Relaxed structures from a DFT study of these cases, among others:
- dicarbonyl(cyclopentadienyl)(ethyl)ruthenium adsorbed on a full inhibitor layer of acetic acid (bound by AcOH + NH2* → C2H3O2* + NH3; 4.3 per nm²) on amorphous Si3N4 with 4.3 NH2 and 4.3 NH per nm²
- the reaction RuCpEt(CO)2 → RuC9H10O2* (in which the surface's Si-N bond parts; RuCpEt(CO)2 = dicarbonyl(cyclopentadienyl)(ethyl)ruthenium) at a full inhibitor layer of acetic acid (bound by AcOH + NH2* → C2H3O2* + NH3; 4.3 per nm²) on amorphous Si3N4 with 4.3 NH2 and 4.3 NH per nm²
- the reaction [C2H3O2]* + RuCpEt(CO)2 → [C2H3O2]Ru(C5H5)Et(CO)* + CO (RuCpEt(CO)2 = dicarbonyl(cyclopentadienyl)(ethyl)ruthenium) at a full inhibitor layer of acetic acid (bound by AcOH + NH2* → C2H3O2* + NH3; 4.3 per nm²) on amorphous Si3N4 with 4.3 NH2 and 4.3 NH per nm²
- the reaction N-H* + RuCpEt(CO)2 → N-RuEt(CO)2* + CpH (RuCpEt(CO)2 = dicarbonyl(cyclopentadienyl)(ethyl)ruthenium) at a full inhibitor layer of acetic acid (bound by AcOH + NH2* → C2H3O2* + NH3; 4.3 per nm²) on amorphous Si3N4 with 4.3 NH2 and 4.3 NH per nm²
- the reaction RuCpEt(CO)2 → Ru(C5H5)Et(CO)* + CO (RuCpEt(CO)2 = dicarbonyl(cyclopentadienyl)(ethyl)ruthenium) at a full inhibitor layer of acetic acid (bound by AcOH + NH2* → C2H3O2* + NH3; 4.3 per nm²) on amorphous Si3N4 with 4.3 NH2 and 4.3 NH per nm²
- dicarbonyl(cyclopentadienyl)(ethyl)ruthenium adsorbed on a full inhibitor layer of acetic acid (bound by AcOH + NH2* → C2H3O2* + NH3; 4.3 per nm²), less one molecule per cell, on amorphous Si3N4 with 4.3 NH2 and 4.3 NH per nm²
- the reaction RuCpEt(CO)2 → RuC9H10O2* (in which the surface's Si-N bond parts; RuCpEt(CO)2 = dicarbonyl(cyclopentadienyl)(ethyl)ruthenium) at a full inhibitor layer of acetic acid (bound by AcOH + NH2* → C2H3O2* + NH3; 4.3 per nm²), less one molecule per cell, on amorphous Si3N4 with 4.3 NH2 and 4.3 NH per nm²
- the reaction RuCpEt(CO)2 → Ru(C5H5)Et(CO)* + CO (RuCpEt(CO)2 = dicarbonyl(cyclopentadienyl)(ethyl)ruthenium) at a full inhibitor layer of acetic acid (bound by AcOH + NH2* → C2H3O2* + NH3; 4.3 per nm²), less one molecule per cell, on amorphous Si3N4 with 4.3 NH2 and 4.3 NH per nm²

They can include metastable forms and reference structures, such as a clean host or a free molecule. Learned potentials proposed many of the starting structures, and made any amorphous part.

A slab (C10H33N41O10Si31), relaxed in r2SCAN+rVV10 with the first 39 atoms held:
125
Lattice="10.7284 0 0 0.5929 10.8538 0 0 0 25" pbc="T T F"
H 2.188 4.547 6
H 5.754 2.33 6.18
H 10.494 4.261 6.169
H 3.997 7.335 6.398
H 6.981 8.052 6.418
H 3.483 2.948 6.589
H 6.258 10.457 6.727
H 5.228 4.859 6.786
Si 1.007 4.577 6.898
H 1.956 8.568 7.009
H 10.335 1.802 7.179
N 3.734 6.919 7.282
Si 5.192 1.868 7.478
N 3.711 2.662 7.536
N 8.811 6.255 7.483
H 2.967 10.382 7.474
N 5.474 0.144 7.553
H 8.732 0.884 7.606
H 11.187 8.916 7.608
N 0.959 6.191 7.706
Si 7.428 7.49 7.714
N 8.138 0.096 7.828
Si 4.791 5.75 7.882
Si 2.231 7.385 7.867
N 10.335 8.554 8.019
N 1.193 3.546 8.275
Si 10.277 6.88 8.401
N 3.258 10.443 8.433
Si 10.619 2.415 8.501
N 6.178 6.616 8.522
Si 6.697 0.455 8.707
N 6.376 2.136 8.839
Si 2.889 3.427 8.774
Si 9.291 9.658 8.783
Si 8.696 4.95 8.914
N 7.897 8.588 8.904
N 9.094 3.269 8.985
N 3.942 4.813 9.137
N 2.371 7.853 9.543
Si 2.261 0.793 9.616
N 0.538 1.145 9.572
Si 3.483 9.259 9.635
Si 7.493 3.038 9.838
N 9.796 5.961 9.793
N 7.269 4.744 9.881
N 3.082 2.262 9.988
N 4.976 8.626 10.017
Si 6.632 8.917 10.033
Si 6.42 6.201 10.215
N 7.1 10.529 10.343
N 9.637 10.515 10.315
Si 3.931 5.091 10.83
N 3.419 10.559 10.809
Si 10.52 0.251 10.892
Si 1.965 7.063 11.096
N 7.051 7.589 11.086
N 5.011 6.29 11.241
N 2.295 5.332 11.266
N 7.772 2.501 11.477
Si 10.029 5.747 11.457
Si 8.416 10.303 11.513
Si 3.665 2.456 11.601
N 4.659 3.797 11.634
Si 4.698 7.94 11.641
N 0.97 9.666 11.583
N 0.386 7.052 11.744
N 10.504 4.099 11.823
N 3.027 7.992 12.135
N 4.742 1.263 12.163
N 10.467 1.345 12.287
Si 9.418 2.753 12.275
Si 1.437 4.234 12.329
Si 4.378 10.709 12.259
Si 10.648 8.56 12.427
N 8.977 8.844 12.373
Si 6.435 1.721 12.502
N 2.214 2.698 12.544
N 8.709 5.999 12.52
Si 7.944 7.493 12.508
H 4.896 4.106 12.575
N 5.24 9.278 12.609
Si 2.142 9.358 12.831
N 7.283 0.301 12.864
Si 1.282 1.393 13.19
N 2.925 10.835 13.306
H 8.714 5.471 13.387
H 5.81 9.241 13.44
H 7.745 0.225 13.764
O 6.278 2.722 13.838
O 9.079 3.138 13.859
O 1.307 4.94 13.854
O 6.986 7.613 13.875
N 0.898 8.707 13.885
O 3.511 5.224 14.142
C 2.374 5.348 14.554
O 0.858 1.734 14.749
H 0.579 9.28 14.656
C 5.662 2.271 14.97
C 9.013 2.499 15.048
C 6.917 6.875 15.003
O 5.27 1.135 15.088
O 8.662 1.351 15.174
O 7.723 6.021 15.279
H 4.832 6.973 15.265
H 4.803 4.075 15.625
H 1.613 7.007 15.571
C 1.719 1.874 15.807
C 2.001 6.018 15.832
C 5.73 7.25 15.827
H 3.056 10.775 15.937
C 5.532 3.347 15.993
H 10.415 3.765 15.986
H 5.706 8.329 15.987
O 2.22 2.934 16.068
H 6.478 3.874 16.112
C 9.405 3.399 16.173
H 8.754 4.273 16.192
H 1.212 5.465 16.336
H 2.87 6.108 16.478
C 1.907 0.611 16.577
H 0.939 0.159 16.793
H 5.747 6.72 16.775
H 5.184 2.926 16.931
H 9.358 2.859 17.115
H 2.466 0.803 17.488

A slab (C19H43N41O12RuSi31), relaxed in r2SCAN+rVV10 with the first 39 atoms held:
147
Lattice="10.7284 0 0 0.5929 10.8538 0 0 0 30" pbc="T T F"
H 2.188 4.547 6
H 5.754 2.33 6.18
H 10.494 4.261 6.169
H 3.997 7.335 6.398
H 6.981 8.052 6.417
H 3.483 2.948 6.589
H 6.258 10.457 6.727
H 5.228 4.859 6.786
Si 1.007 4.577 6.898
H 1.956 8.568 7.009
H 10.335 1.802 7.178
N 3.734 6.919 7.282
Si 5.192 1.868 7.478
N 3.711 2.662 7.536
N 8.811 6.255 7.483
H 2.967 10.382 7.474
N 5.474 0.144 7.553
H 8.732 0.884 7.606
H 11.187 8.916 7.608
N 0.959 6.191 7.706
Si 7.428 7.49 7.714
N 8.138 0.096 7.828
Si 4.791 5.75 7.882
Si 2.231 7.385 7.867
N 10.335 8.554 8.019
N 1.193 3.546 8.275
Si 10.277 6.88 8.401
N 3.258 10.443 8.433
Si 10.619 2.415 8.501
N 6.178 6.616 8.522
Si 6.697 0.455 8.707
N 6.376 2.136 8.839
Si 2.889 3.427 8.774
Si 9.291 9.658 8.783
Si 8.696 4.95 8.914
N 7.897 8.588 8.904
N 9.094 3.269 8.985
N 3.942 4.813 9.137
N 2.371 7.853 9.543
Si 2.265 0.798 9.613
N 0.542 1.145 9.57
Si 3.473 9.264 9.64
Si 7.488 3.038 9.834
N 9.807 5.954 9.794
N 7.275 4.747 9.893
N 3.094 2.262 9.985
N 4.974 8.648 10.026
Si 6.631 8.919 10.03
Si 6.411 6.201 10.21
N 7.11 10.527 10.337
N 9.649 10.519 10.304
Si 3.929 5.089 10.833
N 3.408 10.567 10.811
Si 10.528 0.25 10.894
Si 1.957 7.074 11.11
N 7.043 7.583 11.073
N 4.999 6.299 11.226
N 2.29 5.337 11.268
N 7.768 2.491 11.47
Si 10.035 5.76 11.469
Si 8.438 10.304 11.495
Si 3.688 2.452 11.598
N 4.682 3.794 11.623
Si 4.683 7.945 11.635
N 0.952 9.668 11.61
N 11.108 7.058 11.772
N 10.51 4.111 11.851
N 3.023 8.003 12.14
N 4.753 1.249 12.168
N 10.481 1.355 12.274
Si 9.423 2.74 12.265
Si 1.449 4.234 12.331
Si 4.371 10.703 12.261
N 8.961 8.842 12.371
Si 6.453 1.703 12.507
N 2.228 2.695 12.527
Si 7.919 7.508 12.498
Si 10.648 8.569 12.493
H 4.938 4.112 12.558
N 8.755 6.05 12.569
N 5.276 9.278 12.604
N 7.423 0.369 12.852
Si 2.112 9.361 12.859
H 8.337 5.277 13.07
Si 1.297 1.395 13.178
N 2.924 10.834 13.315
H 5.52 9.162 13.579
H 7.929 10.736 13.729
O 8.984 3.207 13.794
O 6.24 2.61 13.908
O 1.444 4.83 13.938
N 0.877 8.785 13.928
O 3.667 5.179 13.957
O 7.06 7.648 13.953
O 6.523 5.496 14.272
C 2.626 5.033 14.555
O 0.735 1.837 14.695
C 6.652 6.613 14.712
C 5.803 1.97 15.021
H 9.525 7.423 14.993
O 5.639 0.771 15.067
C 8.839 2.874 15.078
O 4.081 8.115 15.209
H 9.566 10.232 15.204
H 7.987 9.486 15.276
O 8.67 1.753 15.486
C 2.963 8.139 15.483
H 9.672 4.759 15.644
O 2.747 1.933 15.679
H 7.917 4.635 15.721
C 1.546 2.031 15.75
H 5.388 3.903 15.831
C 9.537 8.12 15.821
C 8.968 9.507 15.768
C 8.846 4.105 15.936
Ru 1.187 8.189 15.905
C 2.571 5.009 16.048
H 1.409 10.674 15.955
C 5.597 2.893 16.177
C 6.45 6.957 16.157
H 6.351 8.025 16.329
H 2.92 4.025 16.362
H 1.572 5.181 16.435
H 3.265 5.741 16.451
H 5.578 6.424 16.531
H 7.323 6.597 16.705
H 4.797 2.499 16.797
H 6.521 2.901 16.761
H 0.379 3.405 16.849
C 1.488 10.028 16.828
H 3.642 10.258 16.943
C 0.792 2.408 16.988
H 8.89 3.845 16.99
H 10.681 1.733 17.146
C 9.631 7.756 17.146
C 8.812 9.879 17.199
H 7.87 -0.001 17.511
H 9.831 6.756 17.509
H 0.604 10.155 17.458
C 1.517 7.428 17.562
C 2.771 10.245 17.599
H 1.462 2.42 17.843
C 9.198 8.856 17.991
H 2.161 0.358 18.111
H 2.92 9.484 18.367
O 1.76 6.922 18.575
H 9.21 8.839 19.071

A slab (C14H37N41O12RuSi31), relaxed in r2SCAN+rVV10 with the first 39 atoms held:
136
Lattice="10.7284 0 0 0.5929 10.8538 0 0 0 30" pbc="T T F"
H 2.188 4.547 6
H 5.754 2.33 6.18
H 10.494 4.261 6.169
H 3.997 7.335 6.398
H 6.981 8.052 6.417
H 3.483 2.948 6.589
H 6.258 10.457 6.727
H 5.228 4.859 6.786
Si 1.007 4.577 6.898
H 1.956 8.568 7.009
H 10.335 1.802 7.178
N 3.734 6.919 7.282
Si 5.192 1.868 7.478
N 3.711 2.662 7.536
N 8.811 6.255 7.483
H 2.967 10.382 7.474
N 5.474 0.144 7.553
H 8.732 0.884 7.606
H 11.187 8.916 7.608
N 0.959 6.191 7.706
Si 7.428 7.49 7.714
N 8.138 0.096 7.828
Si 4.791 5.75 7.882
Si 2.231 7.385 7.867
N 10.335 8.554 8.019
N 1.193 3.546 8.275
Si 10.277 6.88 8.401
N 3.258 10.443 8.433
Si 10.619 2.415 8.501
N 6.178 6.616 8.522
Si 6.697 0.455 8.707
N 6.376 2.136 8.839
Si 2.889 3.427 8.774
Si 9.291 9.658 8.783
Si 8.696 4.95 8.914
N 7.897 8.588 8.904
N 9.094 3.269 8.985
N 3.942 4.813 9.137
N 2.371 7.853 9.543
Si 2.266 0.797 9.617
N 0.543 1.15 9.575
Si 3.477 9.263 9.638
Si 7.489 3.036 9.837
N 9.8 5.959 9.792
N 7.272 4.744 9.887
N 3.095 2.26 9.984
N 4.973 8.635 10.015
Si 6.63 8.921 10.029
Si 6.416 6.2 10.212
N 7.108 10.529 10.337
N 9.649 10.522 10.307
Si 3.933 5.083 10.833
N 3.412 10.563 10.814
Si 10.525 0.263 10.898
Si 1.967 7.062 11.099
N 7.035 7.591 11.081
N 5.007 6.289 11.237
N 2.295 5.33 11.264
N 7.765 2.484 11.469
Si 10.032 5.747 11.46
Si 8.431 10.315 11.499
Si 3.675 2.446 11.603
N 4.669 3.787 11.63
Si 4.698 7.941 11.633
N 0.964 9.678 11.607
N 0.385 7.052 11.746
N 10.512 4.105 11.832
N 3.028 7.992 12.139
N 4.743 1.25 12.179
N 10.465 1.353 12.29
Si 9.413 2.751 12.274
Si 1.447 4.224 12.32
N 8.969 8.843 12.346
Si 4.364 10.706 12.272
Si 10.645 8.565 12.424
Si 6.444 1.715 12.523
N 2.208 2.682 12.52
N 8.729 6.026 12.532
Si 7.936 7.501 12.497
H 4.908 4.095 12.572
N 5.245 9.278 12.607
N 7.382 0.351 12.862
Si 2.126 9.343 12.856
Si 1.283 1.389 13.196
H 8.502 5.347 13.25
N 2.914 10.824 13.324
H 5.761 9.228 13.472
O 9.009 3.227 13.801
H 8.004 10.777 13.775
O 6.243 2.687 13.871
O 1.417 4.861 13.901
O 7.035 7.689 13.899
N 0.861 8.727 13.896
O 3.639 5.194 14.02
C 2.553 5.155 14.556
O 0.753 1.726 14.748
O 6.897 5.626 14.779
C 6.55 6.779 14.777
C 5.771 2.096 15.006
O 5.56 0.907 15.068
C 8.93 2.872 15.098
H 4.638 7.582 15.135
H 8.853 8.96 15.057
H 9.668 10.54 15.221
O 8.55 1.793 15.47
O 2.73 2.407 15.573
H 5.077 3.955 15.74
H 10.286 4.397 15.663
C 5.552 7.392 15.705
C 9.397 9.62 15.741
C 1.592 2.055 15.759
Ru 0.514 8.671 15.831
H 8.597 4.811 15.853
C 9.32 4.006 15.985
C 2.367 5.452 16.011
C 5.585 3.069 16.118
H 5.913 8.35 16.083
H 2.501 6.527 16.168
H 1.386 5.167 16.379
H 6.566 3.385 16.473
H 5.329 6.707 16.518
H 3.143 4.932 16.571
H 7.679 10.409 16.726
H 5.025 2.599 16.919
C 10.61 7.354 16.896
H 9.343 3.699 17.026
C 8.613 9.901 16.993
H 10.669 1.575 17.066
C 0.961 1.945 17.112
H 8.362 8.988 17.539
C 0.897 9.42 17.46
H 0.982 2.926 17.59
O 10.151 6.518 17.553
H 1.576 1.283 17.722
H 9.152 10.567 17.668
O 1.227 9.87 18.472

A slab (C19H43N41O12RuSi31), relaxed in r2SCAN+rVV10 with the first 39 atoms held:
147
Lattice="10.7284 0 0 0.5929 10.8538 0 0 0 30" pbc="T T F"
H 2.188 4.547 6
H 5.754 2.33 6.18
H 10.494 4.261 6.169
H 3.997 7.335 6.398
H 6.981 8.052 6.417
H 3.483 2.948 6.589
H 6.258 10.457 6.727
H 5.228 4.859 6.786
Si 1.007 4.577 6.898
H 1.956 8.568 7.009
H 10.335 1.802 7.178
N 3.734 6.919 7.282
Si 5.192 1.868 7.478
N 3.711 2.662 7.536
N 8.811 6.255 7.483
H 2.967 10.382 7.474
N 5.474 0.144 7.553
H 8.732 0.884 7.606
H 11.187 8.916 7.608
N 0.959 6.191 7.706
Si 7.428 7.49 7.714
N 8.138 0.096 7.828
Si 4.791 5.75 7.882
Si 2.231 7.385 7.867
N 10.335 8.554 8.019
N 1.193 3.546 8.275
Si 10.277 6.88 8.401
N 3.258 10.443 8.433
Si 10.619 2.415 8.501
N 6.178 6.616 8.522
Si 6.697 0.455 8.707
N 6.376 2.136 8.839
Si 2.889 3.427 8.774
Si 9.291 9.658 8.783
Si 8.696 4.95 8.914
N 7.897 8.588 8.904
N 9.094 3.269 8.985
N 3.942 4.813 9.137
N 2.371 7.853 9.543
Si 2.244 0.79 9.617
N 0.526 1.136 9.582
Si 3.472 9.265 9.64
Si 7.491 3.037 9.841
N 9.804 5.953 9.794
N 7.273 4.747 9.886
N 3.077 2.25 9.975
N 4.966 8.643 10.023
Si 6.624 8.925 10.022
Si 6.416 6.203 10.212
N 7.116 10.529 10.33
N 9.666 10.486 10.322
Si 3.947 5.081 10.826
N 3.367 10.555 10.827
Si 10.522 0.26 10.939
Si 1.97 7.061 11.098
N 7.025 7.603 11.082
N 2.306 5.332 11.244
N 5.008 6.292 11.239
N 7.783 2.484 11.469
N 4.719 3.762 11.549
Si 10.031 5.744 11.465
Si 8.432 10.285 11.504
Si 3.688 2.448 11.573
Si 4.703 7.945 11.648
N 0.388 7.042 11.748
N 0.913 9.703 11.768
N 10.534 4.126 11.886
N 4.731 1.243 12.163
N 3.019 7.994 12.157
N 10.495 1.384 12.294
Si 9.431 2.765 12.3
Si 1.481 4.249 12.338
Si 4.337 10.707 12.28
N 8.965 8.82 12.369
Si 6.441 1.699 12.483
N 2.254 2.707 12.535
H 4.997 4.058 12.482
N 8.711 6.009 12.522
Si 7.923 7.487 12.499
Si 10.626 8.517 12.484
N 5.201 9.281 12.641
N 7.314 0.305 12.837
Si 2.123 9.33 12.932
Si 1.296 1.428 13.215
H 8.528 5.353 13.274
H 5.876 9.303 13.39
N 2.898 10.837 13.354
O 6.259 2.722 13.813
O 3.811 5.083 13.795
H 8.047 10.822 13.78
O 9.024 3.202 13.852
O 1.566 4.992 13.876
O 6.974 7.679 13.853
N 0.883 8.554 13.988
H 1.144 7.6 14.232
C 2.776 5.262 14.401
O 0.862 1.992 14.703
O 6.889 5.659 14.799
C 6.596 6.831 14.818
C 5.67 2.197 14.916
O 5.423 1.017 15.003
O 8.908 1.245 14.958
C 8.854 2.444 14.971
H 3.346 1.249 15.484
H 4.855 7.85 15.452
O 7.889 9.915 15.533
C 8.94 9.426 15.677
H 0.913 10.652 15.744
H 5.876 4.13 15.834
C 2.753 5.796 15.785
H 2.294 6.787 15.801
C 1.506 2.286 15.859
H 4.266 3.416 15.88
C 5.807 7.523 15.879
C 5.332 3.202 15.968
H 8.074 4.165 15.952
H 10.843 5.392 16.145
H 3.772 5.863 16.15
C 8.635 3.269 16.188
H 6.334 8.424 16.192
Ru 10.356 8.445 16.22
C 2.604 1.376 16.268
H 2.187 0.385 16.44
H 2.162 5.148 16.427
H 8.328 6.158 16.439
O 1.133 3.233 16.509
H 9.618 3.555 16.567
H 5.631 6.856 16.719
C 0.735 10.152 16.695
C 10.508 6.184 16.796
H 8.135 2.671 16.946
H 5.497 2.758 16.948
C 9.173 6.587 16.944
H 1.691 9.756 17.066
H 3.064 1.749 17.179
H 9.325 0.659 17.327
C 10.274 0.272 17.696
C 0.597 6.968 17.68
H 0.201 1.133 17.882
H 1.65 6.855 17.869
C 9.149 7.694 17.855
H 8.274 8.232 18.187
C 10.478 7.898 18.332
H 10.681 10.665 18.668
H 10.781 8.625 19.067
O 8.794 5.263 21.198
C 9.106 4.271 21.629

A slab (C18H43N41O11RuSi31), relaxed in r2SCAN+rVV10 with the first 39 atoms held:
145
Lattice="10.7284 0 0 0.5929 10.8538 0 0 0 30" pbc="T T F"
H 2.188 4.547 6
H 5.754 2.33 6.18
H 10.494 4.261 6.169
H 3.997 7.335 6.398
H 6.981 8.052 6.417
H 3.483 2.948 6.589
H 6.258 10.457 6.727
H 5.228 4.859 6.786
Si 1.007 4.577 6.898
H 1.956 8.568 7.009
H 10.335 1.802 7.178
N 3.734 6.919 7.282
Si 5.192 1.868 7.478
N 3.711 2.662 7.536
N 8.811 6.255 7.483
H 2.967 10.382 7.474
N 5.474 0.144 7.553
H 8.732 0.884 7.606
H 11.187 8.916 7.608
N 0.959 6.191 7.706
Si 7.428 7.49 7.714
N 8.138 0.096 7.828
Si 4.791 5.75 7.882
Si 2.231 7.385 7.867
N 10.335 8.554 8.019
N 1.193 3.546 8.275
Si 10.277 6.88 8.401
N 3.258 10.443 8.433
Si 10.619 2.415 8.501
N 6.178 6.616 8.522
Si 6.697 0.455 8.707
N 6.376 2.136 8.839
Si 2.889 3.427 8.774
Si 9.291 9.658 8.783
Si 8.696 4.95 8.914
N 7.897 8.588 8.904
N 9.094 3.269 8.985
N 3.942 4.813 9.137
N 2.371 7.853 9.543
Si 2.245 0.79 9.617
N 0.526 1.136 9.582
Si 3.472 9.265 9.64
Si 7.491 3.037 9.841
N 9.804 5.952 9.794
N 7.273 4.747 9.886
N 3.077 2.25 9.976
N 4.966 8.642 10.023
Si 6.624 8.926 10.022
Si 6.416 6.203 10.212
N 7.116 10.529 10.331
N 9.666 10.487 10.322
Si 3.946 5.081 10.826
N 3.368 10.555 10.827
Si 10.522 0.26 10.938
Si 1.97 7.061 11.098
N 7.025 7.603 11.082
N 2.306 5.332 11.244
N 5.008 6.292 11.239
N 7.783 2.485 11.47
Si 10.031 5.744 11.465
Si 8.432 10.287 11.505
Si 3.687 2.448 11.574
N 4.719 3.762 11.551
Si 4.703 7.944 11.648
N 0.388 7.042 11.748
N 0.914 9.702 11.765
N 10.533 4.126 11.888
N 4.731 1.243 12.163
N 3.019 7.993 12.156
N 10.495 1.383 12.293
Si 9.431 2.764 12.301
Si 1.481 4.249 12.34
Si 4.337 10.706 12.28
N 8.965 8.822 12.37
Si 6.441 1.7 12.484
N 2.253 2.707 12.536
H 4.996 4.059 12.484
N 8.712 6.01 12.522
Si 7.923 7.488 12.499
Si 10.626 8.518 12.483
N 5.201 9.28 12.641
N 7.313 0.306 12.838
Si 2.123 9.33 12.93
Si 1.296 1.427 13.215
H 8.524 5.353 13.271
H 5.875 9.3 13.392
N 2.898 10.836 13.354
O 6.256 2.722 13.813
O 3.81 5.086 13.797
H 8.05 10.825 13.782
O 9.023 3.196 13.854
O 1.565 4.993 13.877
O 6.978 7.681 13.856
N 0.882 8.557 13.985
H 1.139 7.604 14.235
C 2.774 5.264 14.403
O 0.861 1.988 14.704
O 6.888 5.655 14.787
C 6.598 6.827 14.814
C 5.665 2.199 14.916
O 5.418 1.019 15.004
O 8.912 1.238 14.958
C 8.853 2.436 14.972
H 3.337 1.235 15.489
H 4.866 7.858 15.46
O 7.886 9.922 15.547
C 8.934 9.429 15.694
H 5.862 4.136 15.825
C 2.753 5.798 15.788
H 2.296 6.791 15.804
H 0.909 10.648 15.756
C 1.503 2.289 15.858
H 4.256 3.412 15.882
H 8.055 4.15 15.949
C 5.814 7.513 15.883
C 5.325 3.206 15.965
C 8.628 3.262 16.188
H 10.852 5.39 16.151
H 3.771 5.862 16.152
H 6.351 8.404 16.21
Ru 10.349 8.444 16.233
C 2.6 1.379 16.275
H 2.159 5.152 16.429
H 8.333 6.138 16.433
H 2.176 0.393 16.466
O 1.129 3.237 16.504
H 9.608 3.563 16.563
H 5.63 6.837 16.714
C 0.729 10.15 16.708
C 10.51 6.179 16.801
H 5.498 2.768 16.946
C 9.172 6.573 16.942
H 8.138 2.661 16.95
H 1.684 9.753 17.08
H 3.066 1.762 17.178
H 9.315 0.652 17.338
C 10.267 0.271 17.707
C 0.589 6.967 17.691
H 0.189 1.136 17.889
H 1.643 6.859 17.885
C 9.137 7.68 17.853
H 8.256 8.211 18.183
C 10.462 7.891 18.34
H 10.679 10.665 18.681
H 10.754 8.615 19.082

A slab (C10H33N41O10Si31), relaxed in r2SCAN+rVV10 with the first 39 atoms held:
125
Lattice="10.7284 0 0 0.5929 10.8538 0 0 0 25" pbc="T T F"
H 2.188 4.547 6
H 5.754 2.33 6.18
H 10.494 4.261 6.169
H 3.997 7.335 6.398
H 6.981 8.052 6.418
H 3.483 2.948 6.589
H 6.258 10.457 6.727
H 5.228 4.859 6.786
Si 1.007 4.577 6.898
H 1.956 8.568 7.009
H 10.335 1.802 7.179
N 3.734 6.919 7.282
Si 5.192 1.868 7.478
N 3.711 2.662 7.536
N 8.811 6.255 7.483
H 2.967 10.382 7.474
N 5.474 0.144 7.553
H 8.732 0.884 7.606
H 11.187 8.916 7.608
N 0.959 6.191 7.706
Si 7.428 7.49 7.714
N 8.138 0.096 7.828
Si 4.791 5.75 7.882
Si 2.231 7.385 7.867
N 10.335 8.554 8.019
N 1.193 3.546 8.275
Si 10.277 6.88 8.401
N 3.258 10.443 8.433
Si 10.619 2.415 8.501
N 6.178 6.616 8.522
Si 6.697 0.455 8.707
N 6.376 2.136 8.839
Si 2.889 3.427 8.774
Si 9.291 9.658 8.783
Si 8.696 4.95 8.914
N 7.897 8.588 8.904
N 9.094 3.269 8.985
N 3.942 4.813 9.137
N 2.371 7.853 9.543
Si 2.26 0.793 9.617
N 0.537 1.144 9.575
Si 3.484 9.259 9.635
Si 7.494 3.037 9.839
N 9.795 5.962 9.79
N 7.269 4.744 9.88
N 3.079 2.264 9.989
N 4.978 8.627 10.012
Si 6.632 8.919 10.031
Si 6.418 6.199 10.213
N 7.102 10.529 10.342
N 9.642 10.513 10.315
Si 3.932 5.09 10.83
N 3.417 10.558 10.808
Si 10.516 0.262 10.903
Si 1.969 7.066 11.102
N 7.042 7.589 11.086
N 5.011 6.288 11.24
N 2.299 5.334 11.271
N 7.775 2.504 11.479
Si 10.03 5.747 11.452
Si 8.419 10.298 11.513
Si 3.668 2.455 11.601
N 4.66 3.797 11.635
Si 4.709 7.941 11.638
N 0.965 9.685 11.618
N 0.386 7.047 11.747
N 10.508 4.103 11.82
N 3.037 7.995 12.138
N 4.749 1.264 12.157
N 10.468 1.359 12.29
Si 9.42 2.762 12.281
Si 1.439 4.231 12.324
Si 4.382 10.711 12.255
Si 10.653 8.561 12.431
N 8.978 8.834 12.357
Si 6.442 1.717 12.5
N 2.219 2.7 12.549
N 8.709 5.995 12.514
Si 7.945 7.49 12.502
H 4.902 4.104 12.574
N 5.247 9.282 12.606
Si 2.147 9.362 12.842
N 7.289 0.298 12.864
Si 1.285 1.391 13.197
N 2.939 10.842 13.304
H 8.717 5.464 13.379
H 5.83 9.254 13.428
H 7.767 0.231 13.759
O 6.282 2.723 13.835
O 9.085 3.166 13.862
O 1.306 4.948 13.856
O 6.979 7.597 13.867
N 0.877 8.791 13.876
O 3.507 5.228 14.177
C 2.362 5.354 14.564
H 0.974 8.095 14.599
O 0.859 1.766 14.743
C 5.673 2.269 14.968
C 6.97 6.894 15.018
O 5.277 1.134 15.085
C 9.005 2.524 15.051
O 8.632 1.384 15.172
O 7.833 6.102 15.312
H 4.886 6.855 15.297
H 4.786 4.048 15.652
C 1.675 1.835 15.838
C 5.766 7.212 15.842
C 1.999 5.987 15.873
C 5.545 3.341 15.996
H 10.416 3.784 16.001
H 0.926 6.14 15.97
H 2.535 6.931 15.98
H 5.672 8.292 15.967
H 3.244 10.846 15.958
H 6.48 3.894 16.092
O 2.134 2.887 16.196
C 9.406 3.413 16.182
H 8.752 4.284 16.214
C 1.88 0.525 16.521
H 1.563 10.781 16.485
H 2.334 5.319 16.668
H 5.826 6.716 16.806
H 5.237 2.909 16.944
H 9.362 2.862 17.118
H 2.224 0.684 17.54
